Relaxed structures: P63/mmc C(0001) on Fm-3m KH(100)

15 cells of C(0001) on 5 of KH(100), with [25-70] along [01-3]; the film is strained by +2.4% and −1.5% in the plane and +0.3% along its normal. The learned potential PET-MAD placed the film on the substrate, for up to three pairs of terminations. DFT then relaxed up to 6 Å on each side of the interface, with the rest of the substrate held and the rest of the film rigid, and the same atoms of each slab alone.

The interface (C120H35K35), relaxed in r2SCAN+rVV10:
190
Lattice="3.9764 7.9528 0 -7.9528 3.9764 0 0 0 44.8" pbc="T T F"
K 0 0 7.025
K -3.977 3.976 7.025
K 0 3.976 7.025
K -3.977 7.953 7.025
K 0 7.953 7.025
H -1.993 1.987 7.072
H -5.97 5.963 7.072
H -1.993 5.963 7.072
H 1.983 5.963 7.072
H -1.994 9.94 7.072
H -0.002 0.004 9.836
K -1.979 1.996 9.839
H -3.978 3.98 9.836
H -0.002 3.98 9.836
K -5.955 5.973 9.839
K -1.979 5.973 9.839
K 1.997 5.973 9.839
H -3.978 7.957 9.836
H -0.002 7.957 9.836
K -1.979 9.949 9.839
K 0 0 12.646
H -1.988 1.988 12.646
K -3.976 3.976 12.646
K 0 3.976 12.646
H -5.965 5.965 12.646
H -1.988 5.965 12.646
H 1.988 5.965 12.646
K -3.976 7.953 12.646
K 0 7.953 12.646
H -1.988 9.941 12.646
H 0 0 15.458
K -1.988 1.988 15.458
H -3.976 3.976 15.458
H 0 3.976 15.458
K -5.965 5.965 15.458
K -1.988 5.965 15.458
K 1.988 5.965 15.458
H -3.976 7.953 15.458
H 0 7.953 15.458
K -1.988 9.941 15.458
K 0 0 18.269
H -1.988 1.988 18.269
K -3.976 3.976 18.269
K 0 3.976 18.269
H -5.965 5.965 18.269
H -1.988 5.965 18.269
H 1.988 5.965 18.269
K -3.976 7.953 18.269
K 0 7.953 18.269
H -1.988 9.941 18.269
K -1.983 1.992 21.117
H -7.948 3.981 21.124
H -3.973 3.98 21.121
H 0.004 3.981 21.124
K -5.96 5.97 21.119
K -1.984 5.97 21.118
K 1.993 5.968 21.121
H -3.973 7.956 21.125
H 0.005 7.958 21.123
K -1.986 9.943 21.118
H -1.982 2 23.899
H -5.956 5.968 23.901
H -1.982 5.973 23.897
H 1.995 5.972 23.901
H -1.983 9.943 23.899
K -7.942 3.981 23.992
K -3.972 3.979 23.985
K 0.002 3.989 23.996
K -3.969 7.951 24.004
K 0.008 7.968 23.994
C -0.118 0.717 27.326
C -1.169 1.689 27.323
C -3.552 2.219 27.316
C -0.913 3.099 27.324
C 0.425 3.545 27.325
C -3.3 3.629 27.311
C -1.964 4.074 27.317
C -5.686 4.158 27.32
C -4.349 4.606 27.311
C 0.675 4.956 27.321
C -6.734 5.136 27.321
C 2.011 5.399 27.324
C -1.708 5.484 27.319
C -0.373 5.932 27.319
C -4.095 6.016 27.314
C -6.479 6.545 27.322
C -2.758 6.459 27.316
C 2.271 6.808 27.325
C -5.143 6.992 27.319
C -0.119 7.343 27.319
C 3.606 7.259 27.323
C 1.22 7.783 27.321
C -2.504 7.869 27.311
C -1.168 8.318 27.311
C -4.89 8.402 27.327
C -3.552 8.847 27.316
C 1.472 9.195 27.319
C -0.912 9.728 27.316
C -3.3 10.258 27.315
C -1.964 10.701 27.316
C -0.042 0.72 30.656
C -2.426 1.254 30.657
C 0.215 2.131 30.656
C -2.171 2.666 30.656
C -0.834 3.109 30.657
C -4.556 3.193 30.655
C -3.222 3.642 30.655
C -6.942 3.723 30.657
C 1.807 3.986 30.656
C -5.607 4.168 30.656
C -0.58 4.519 30.657
C 0.756 4.962 30.658
C -2.964 5.052 30.655
C -1.629 5.495 30.655
C -5.351 5.579 30.657
C -4.016 6.026 30.657
C 1.012 6.373 30.656
C -6.403 6.552 30.656
C 2.347 6.818 30.657
C -1.373 6.906 30.656
C -0.037 7.35 30.655
C -3.759 7.436 30.656
C -2.424 7.88 30.656
C 2.599 8.229 30.656
C -4.812 8.408 30.656
C 0.216 8.76 30.656
C -2.17 9.29 30.655
C -0.835 9.735 30.655
C -4.556 9.818 30.657
C -3.221 10.265 30.656
C -0.162 0.705 33.973
C -1.216 1.678 33.973
C -3.602 2.208 33.973
C -0.957 3.091 33.973
C 0.375 3.534 33.973
C -3.343 3.621 33.973
C -2.011 4.064 33.973
C -5.729 4.151 33.973
C -4.397 4.594 33.973
C 0.634 4.946 33.973
C -6.783 5.125 33.973
C 1.965 5.39 33.973
C -1.752 5.476 33.973
C -0.42 5.92 33.973
C -4.138 6.007 33.973
C -2.806 6.45 33.973
C -6.524 6.537 33.973
C 2.224 6.802 33.973
C -5.192 6.98 33.973
C 3.556 7.245 33.973
C -0.162 7.332 33.973
C 1.17 7.776 33.973
C -2.547 7.862 33.973
C -1.216 8.306 33.973
C -4.933 8.393 33.973
C -3.602 8.836 33.973
C 1.429 9.188 33.973
C -0.957 9.718 33.973
C -3.343 10.248 33.973
C -2.011 10.692 33.973
C -0.229 0.677 37.496
C 0.03 2.089 37.495
C -2.356 2.619 37.495
C -4.742 3.149 37.495
C -1.024 3.063 37.496
C -3.41 3.593 37.496
C -7.128 3.68 37.495
C 1.62 3.945 37.495
C -5.796 4.123 37.496
C -0.765 4.475 37.495
C 0.566 4.918 37.496
C -3.151 5.005 37.495
C -1.819 5.448 37.496
C -5.537 5.535 37.495
C -4.205 5.979 37.496
C 0.825 6.33 37.495
C -6.591 6.509 37.496
C 2.157 6.774 37.496
C -1.561 6.861 37.495
C -0.229 7.304 37.496
C -3.946 7.391 37.495
C -2.615 7.834 37.496
C 2.416 8.186 37.495
C -5.001 8.364 37.496
C 0.03 8.716 37.495
C -2.356 9.247 37.495
C 1.362 9.16 37.496
C -1.024 9.69 37.496
C -4.742 9.777 37.495
C -3.41 10.22 37.496

The strained slab of P63/mmc C(0001) alone (C120), relaxed in r2SCAN+rVV10:
120
Lattice="3.9764 7.9528 0 -7.9528 3.9764 0 0 0 24" pbc="T T F"
C -0.102 0.737 7.041
C -2.49 1.273 7.039
C -1.152 1.712 7.038
C -3.54 2.247 7.039
C -0.896 3.121 7.037
C 0.437 3.572 7.04
C -3.284 3.657 7.037
C -1.946 4.096 7.041
C -5.671 4.186 7.039
C -4.335 4.631 7.035
C 0.692 4.982 7.038
C -6.719 5.163 7.04
C 2.027 5.429 7.037
C -1.691 5.506 7.039
C -4.082 6.042 7.041
C -0.357 5.957 7.039
C -2.742 6.482 7.041
C -6.466 6.573 7.04
C 2.283 6.839 7.037
C -5.13 7.02 7.038
C 3.621 7.279 7.041
C -0.104 7.367 7.041
C 1.233 7.815 7.038
C -2.487 7.893 7.037
C -1.152 8.343 7.038
C -4.875 8.43 7.04
C -3.537 8.87 7.039
C -0.899 9.753 7.042
C -3.282 10.28 7.035
C -1.947 10.729 7.04
C 0.02 0.788 10.384
C -2.365 1.319 10.384
C 0.273 2.199 10.383
C -2.109 2.729 10.384
C -0.775 3.175 10.385
C -4.496 3.259 10.384
C -3.16 3.702 10.385
C -6.881 3.79 10.383
C 1.864 4.054 10.383
C -5.546 4.234 10.384
C -0.52 4.584 10.386
C 0.814 5.031 10.386
C -2.907 5.113 10.384
C -5.292 5.645 10.381
C -1.57 5.559 10.383
C -3.956 6.09 10.384
C 1.072 6.44 10.384
C -6.343 6.619 10.385
C 2.405 6.884 10.385
C -1.315 6.97 10.382
C 0.021 7.415 10.383
C -3.701 7.5 10.383
C -2.364 7.946 10.384
C 2.66 8.294 10.382
C -4.751 8.476 10.386
C 0.274 8.827 10.384
C -2.111 9.356 10.383
C -0.777 9.802 10.385
C -4.498 9.887 10.383
C -3.161 10.332 10.387
C -0.024 0.768 13.74
C -2.409 1.298 13.74
C -1.078 1.742 13.74
C -3.464 2.272 13.74
C -0.819 3.154 13.74
C 0.513 3.597 13.74
C -3.205 3.684 13.74
C -1.873 4.127 13.74
C -5.591 4.214 13.74
C -4.259 4.658 13.74
C 0.772 5.009 13.74
C -6.645 5.188 13.74
C -1.614 5.54 13.74
C 2.103 5.453 13.74
C -0.282 5.983 13.74
C -4 6.07 13.74
C -2.668 6.513 13.74
C -6.386 6.6 13.74
C 2.362 6.865 13.74
C -5.054 7.043 13.74
C -0.024 7.395 13.74
C 1.308 7.839 13.74
C -2.409 7.925 13.74
C -1.078 8.369 13.74
C -4.795 8.456 13.74
C -3.464 8.899 13.74
C -0.819 9.781 13.74
C -3.205 10.311 13.74
C -1.873 10.755 13.74
C -4.259 11.285 13.74
C -0.091 0.74 17.263
C -2.477 1.27 17.263
C 0.168 2.152 17.262
C -2.218 2.682 17.262
C -0.886 3.126 17.263
C -4.604 3.213 17.262
C -6.99 3.743 17.262
C -3.272 3.656 17.263
C 1.758 4.008 17.262
C -5.658 4.186 17.263
C -0.627 4.538 17.262
C 0.704 4.981 17.263
C -3.013 5.068 17.262
C -1.682 5.512 17.263
C -5.399 5.598 17.262
C -4.067 6.042 17.263
C 0.963 6.394 17.262
C -6.453 6.572 17.263
C 2.295 6.837 17.263
C -1.423 6.924 17.262
C -0.091 7.367 17.263
C -3.809 7.454 17.262
C -2.477 7.897 17.263
C 2.554 8.249 17.262
C -4.863 8.428 17.263
C 0.168 8.78 17.262
C -2.218 9.31 17.262
C -4.604 9.84 17.262
C -0.886 9.753 17.263
C -3.272 10.283 17.263
